Relaxed crystal structures

CuRuO4 (Pnc2), relaxed in r2SCAN:
{"group": "Pnc2", "cell": {"a": 4.899, "b": 4.393, "c": 5.565}, "sites": [["Cu", "2a", 0, 0, 0], ["Ru", "2b", 0.5, 0, 0.3162], ["O", "4c", 0.1791, 0.2284, 0.2718], ["O", "4c", 0.3353, 0.745, 0.5496]]}

Y2Co3Ru3B4 (P2/m), relaxed in r2SCAN:
{"group": "P2/m", "cell": {"a": 5.127, "b": 3.012, "c": 9.339, "beta": 92.09}, "sites": [["Y", "2m", 0.2623, 0, 0.2421], ["Co", "1b", 0, 0.5, 0], ["Co", "1e", 0.5, 0.5, 0], ["Co", "1f", 0, 0.5, 0.5], ["Ru", "1h", 0.5, 0.5, 0.5], ["Ru", "2n", 0.2331, 0.5, 0.7552], ["B", "2m", 0.2432, 0, 0.5863], ["B", "2m", 0.2451, 0, 0.9258]]}

Y2Co3Ru3B4 (P6/mmm), relaxed in r2SCAN:
{"group": "P6/mmm", "cell": {"a": 5.318, "c": 5.849}, "sites": [["Y", "2e", 0, 0, 0.246], ["Co", "3f", 0.5, 0, 0], ["Ru", "3g", 0.5, 0, 0.5], ["B", "4h", "1/3", "2/3", 0.2324]]}

CuRuO4 (Cmmm), relaxed in r2SCAN:
{"group": "Cmmm", "cell": {"a": 6.307, "b": 6.215, "c": 3.081}, "sites": [["Cu", "2a", 0, 0, 0], ["Ru", "2c", 0.5, 0, 0.5], ["O", "4g", 0.3049, 0, 0], ["O", "4j", 0, 0.2077, 0.5]]}

ZnRuO4 (Cmmm), relaxed in r2SCAN:
{"group": "Cmmm", "cell": {"a": 6.444, "b": 6.366, "c": 3.09}, "sites": [["Zn", "2a", 0, 0, 0], ["Ru", "2c", 0.5, 0, 0.5], ["O", "4g", 0.3079, 0, 0], ["O", "4j", 0, 0.2184, 0.5]]}
